Relaxed surfaces of WYN3 (R3c)

Miller indices refer to the conventional cell with roughly a = 5.4 Å, c = 13.9 Å. A slab's termination, or an adsorbate's site, needn't be the most stable one. Unless it was free, the lattice is the bulk crystal's, which may come from another functional.

A (11-20) slab (24 N, 8 W and 8 Y atoms), relaxed in r2SCAN with the first 16 atoms held:
40
Lattice="5.5988 0 0 0.1099 7.8781 0 0 0 26.8705" pbc="T T F"
N 5.462 5.774 11.592
W 0.046 0.032 12.049
Y 2.973 2.071 12.049
W 0.101 3.971 12.049
Y 3.028 6.01 12.049
N 5.407 1.835 12.507
N 3.821 4.111 13.194
N 1.529 7.4 13.22
N 1.021 4.111 13.677
N 4.329 7.4 13.651
N 2.607 1.835 14.364
W 2.846 0.032 14.821
Y 0.173 2.071 14.821
W 2.901 3.971 14.821
Y 0.228 6.01 14.821
N 2.662 5.774 15.278
N 4.842 3.979 8.188
N 4.838 7.769 8.411
N 2.61 1.9 8.774
W 3.341 3.792 9.122
W 3.273 7.871 9.237
Y 0.341 1.984 9.282
N 2.741 5.823 9.299
Y 0.392 5.906 9.369
N 1.002 0.108 10.446
N 4.192 3.387 10.656
N 1.373 3.575 10.741
N 3.767 0.146 10.966
N 0.968 0.146 15.904
N 4.172 3.575 16.129
N 1.392 3.387 16.214
N 3.801 0.108 16.424
Y 3.191 5.906 17.501
Y 3.14 1.984 17.589
N 5.54 5.823 17.572
W 0.474 7.871 17.634
W 0.542 3.792 17.748
N 5.409 1.9 18.096
N 2.039 7.769 18.46
N 2.043 3.979 18.683

A (11-20) slab (24 N, 8 W and 8 Y atoms), relaxed in r2SCAN with the first 16 atoms held:
40
Lattice="5.5988 0 0 0.1099 7.8781 0 0 0 25.9558" pbc="T T F"
N 5.462 5.774 11.135
W 0.046 0.032 11.592
Y 2.973 2.071 11.592
W 0.101 3.971 11.592
Y 3.028 6.01 11.592
N 5.407 1.835 12.049
N 3.821 4.111 12.736
N 1.529 7.4 12.762
N 1.021 4.111 13.22
N 4.329 7.4 13.194
N 2.607 1.835 13.906
W 2.846 0.032 14.364
Y 0.173 2.071 14.364
W 2.901 3.971 14.364
Y 0.228 6.01 14.364
N 2.662 5.774 14.821
N 1.047 3.999 7.92
N 4.677 7.805 7.904
N 2.579 1.862 8.584
Y 0.103 1.892 8.697
W 3.06 0.003 8.88
W 2.554 3.866 8.921
Y 5.495 5.778 8.871
N 2.977 5.819 8.975
N 4.544 3.488 9.869
N 0.945 0.053 9.953
N 3.764 0.149 10.572
N 1.773 3.758 10.613
N 4.573 3.758 15.343
N 0.965 0.149 15.384
N 3.744 0.053 16.003
N 1.745 3.488 16.087
W 5.353 3.866 17.035
N 0.177 5.819 16.981
W 0.261 0.003 17.076
Y 2.696 5.778 17.084
Y 2.902 1.892 17.259
N 5.379 1.862 17.372
N 3.847 3.999 18.036
N 1.877 7.805 18.052

A (10-14) slab (48 N, 16 W and 16 Y atoms), relaxed in r2SCAN with the first 32 atoms held:
80
Lattice="7.8789 0 0 0 11.0871 0 0 0 26.4965" pbc="T T F"
Y 2.034 0 11.73
Y 5.974 0 11.73
Y 2.034 5.544 11.73
Y 5.974 5.544 11.73
W 3.933 2.772 11.829
W 7.873 2.772 11.829
W 3.933 8.315 11.829
W 7.873 8.315 11.829
N 5.732 2.314 12.093
N 1.793 3.229 12.093
N 5.732 7.858 12.093
N 1.793 8.773 12.093
N 3.403 1.17 13.248
N 7.342 4.373 13.248
N 3.403 6.714 13.248
N 7.342 9.917 13.248
N 0.107 1.628 13.71
N 4.047 3.916 13.71
N 0.107 7.171 13.71
N 4.047 9.46 13.71
Y 1.995 2.772 14.53
Y 5.935 2.772 14.53
Y 1.995 8.315 14.53
Y 5.935 8.315 14.53
W 3.894 0 14.628
W 7.834 0 14.628
W 3.894 5.544 14.628
W 7.834 5.544 14.628
N 5.693 0.457 14.892
N 1.754 5.086 14.892
N 5.693 6.001 14.892
N 1.754 10.63 14.892
N 7.774 4.303 7.744
N 3.834 6.784 7.744
N 0.201 1.539 8.114
N 4.025 3.793 8.111
N 0.085 7.294 8.111
N 4.141 9.548 8.114
Y 6.155 2.962 8.606
Y 2.216 8.125 8.606
Y 1.898 3.095 8.71
Y 5.837 7.992 8.71
W 3.969 5.444 8.934
W 0.03 5.643 8.934
W 0.048 0.205 9.263
N 5.795 0.48 9.253
N 1.855 10.607 9.253
W 3.988 10.883 9.263
N 1.943 5.267 9.4
N 5.882 5.82 9.4
N 3.362 1.687 10.383
N 7.47 3.808 10.407
N 3.531 7.28 10.407
N 7.301 9.401 10.383
N 0.169 1.044 10.95
N 4.108 10.043 10.95
N 4.078 4.434 11.034
N 0.138 6.653 11.034
N 3.448 1.607 16.026
N 7.258 4.01 16.036
N 3.319 7.077 16.036
N 7.387 9.48 16.026
N 0.209 1.177 16.65
N 4.148 9.91 16.65
N 3.714 4.399 17.123
N 7.654 6.688 17.123
Y 2.102 0.132 17.368
W 7.48 2.793 17.419
Y 1.626 5.316 17.403
Y 5.566 5.771 17.403
W 3.541 8.294 17.419
Y 6.041 10.955 17.368
W 3.96 2.556 17.561
W 0.021 8.531 17.561
N 5.77 2.209 18.029
N 1.831 8.878 18.029
N 0.662 3.693 18.528
N 4.601 7.394 18.528
N 2.96 1.675 18.721
N 6.899 9.412 18.721

A (10-10) slab (42 N, 14 W and 14 Y atoms), relaxed in r2SCAN with the first 26 atoms held:
70
Lattice="5.5436 0 0 0 13.7813 0 0 0 25.7099" pbc="T T F"
W 0 2.353 11.262
N 3.229 5.485 11.277
Y 0 5.92 11.262
W 0 9.244 11.262
N 2.314 12.376 11.277
Y 0 12.811 11.262
N 3.942 0.891 11.659
N 1.602 7.782 11.659
N 1.144 0.891 12.451
N 4.399 7.782 12.451
W 2.772 0.056 12.862
N 5.086 3.188 12.877
Y 2.772 3.623 12.862
W 2.772 6.947 12.862
N 0.457 10.079 12.877
Y 2.772 10.514 12.862
N 1.17 5.485 13.259
N 4.373 12.376 13.259
N 3.916 5.485 14.051
N 1.628 12.376 14.051
N 3.229 0.891 14.478
Y 0 1.326 14.463
W 0 4.65 14.463
N 2.314 7.782 14.478
Y 0 8.217 14.463
W 0 11.541 14.463
N 5.171 1.077 7
N 0.372 7.968 7
Y 0.05 3.015 8.068
Y 5.494 9.905 8.068
N 2.242 3.268 8.344
N 4.443 5.221 8.286
W 0.125 6.727 8.261
N 3.301 10.159 8.344
N 1.1 12.112 8.286
W 5.418 13.618 8.261
N 1.735 6.109 9.009
N 3.809 13 9.009
W 2.967 4.605 9.415
W 2.576 11.496 9.415
N 0.483 0.922 9.633
N 5.061 7.813 9.633
Y 2.755 1.374 9.753
Y 2.788 8.265 9.753
N 4.339 3.151 10.054
N 1.205 10.042 10.054
N 1.538 3.304 10.875
N 4.006 10.195 10.875
N 1.603 3.238 14.883
N 3.941 10.128 14.883
N 4.483 3.25 15.686
N 1.06 10.14 15.686
N 0.495 5.691 16.054
Y 2.822 6.053 16.107
N 5.049 12.582 16.054
Y 2.722 12.944 16.107
W 2.788 2.56 16.277
W 2.756 9.45 16.277
N 1.246 1.062 16.602
N 4.297 7.952 16.602
W 5.426 0.086 17.422
N 3.84 1.058 17.438
W 0.117 6.976 17.422
N 1.703 7.949 17.438
N 2.382 3.811 17.495
N 3.161 10.701 17.495
Y 0.074 3.848 17.634
Y 5.469 10.739 17.634
N 5.18 5.734 18.648
N 0.363 12.624 18.648

A (11-26) slab (36 N, 12 W and 12 Y atoms), relaxed in r2SCAN with the first 22 atoms held:
60
Lattice="7.8789 0 0 -3.9004 8.7738 0 0 0 25.3277" pbc="T T F"
N 0.224 0.116 10.603
Y -1.788 4.459 11.23
Y 2.152 4.459 11.23
N -0.38 8.604 11.187
N 1.91 2.15 11.625
N 0.263 5.805 11.642
N 5.849 1.283 11.917
N 3.559 6.386 11.934
W 0.111 1.801 12.021
W 4.05 1.801 12.021
N 4.203 3.636 12.372
N -0.38 3.35 12.956
Y -1.749 7.979 12.999
Y 2.191 7.979 12.999
N 0.263 0.551 13.411
N -1.99 5.67 13.394
N 3.559 1.132 13.702
N 1.949 4.803 13.686
W 0.15 5.321 13.79
W 4.089 5.321 13.79
N 0.302 7.156 14.141
N 3.598 6.87 14.724
N 4.723 4.167 7.254
N -0.838 1.964 7.575
N 0.096 4.96 7.624
Y -1.952 6.07 7.741
Y 1.803 6.494 7.838
N 2.023 2.513 7.928
W 0.241 3.196 8.249
N 4 7.341 8.167
N -0.35 7.726 8.416
W 3.587 3.514 8.453
Y 2.19 0.71 9.335
N 2.963 5.046 9.287
Y 6.17 1.086 9.406
N 4.241 2.32 9.797
W 3.995 7.117 10.049
N 1.885 7.426 9.968
N -0.309 2.982 10.09
N -2.083 6.354 10.065
W 0.061 7.142 10.235
Y 5.932 2.451 14.404
Y 2.159 2.591 14.689
N 5.857 0.288 15.198
N 4.274 3.932 15.199
N -1.959 8.384 15.397
W 7.759 0.006 15.603
N -0.507 4.826 15.572
W 3.854 0.019 15.783
N 0.122 2.019 15.763
N 3.586 1.685 16.607
Y 2.126 6.248 16.638
Y -2.08 6.578 16.732
W -0.085 3.522 16.809
N 0.108 7.482 17.03
W 4.265 3.56 17.085
N 1.638 3.931 17.226
N 3.783 7.984 17.175
N 6.03 3.325 17.616
N 3.98 5.254 17.614
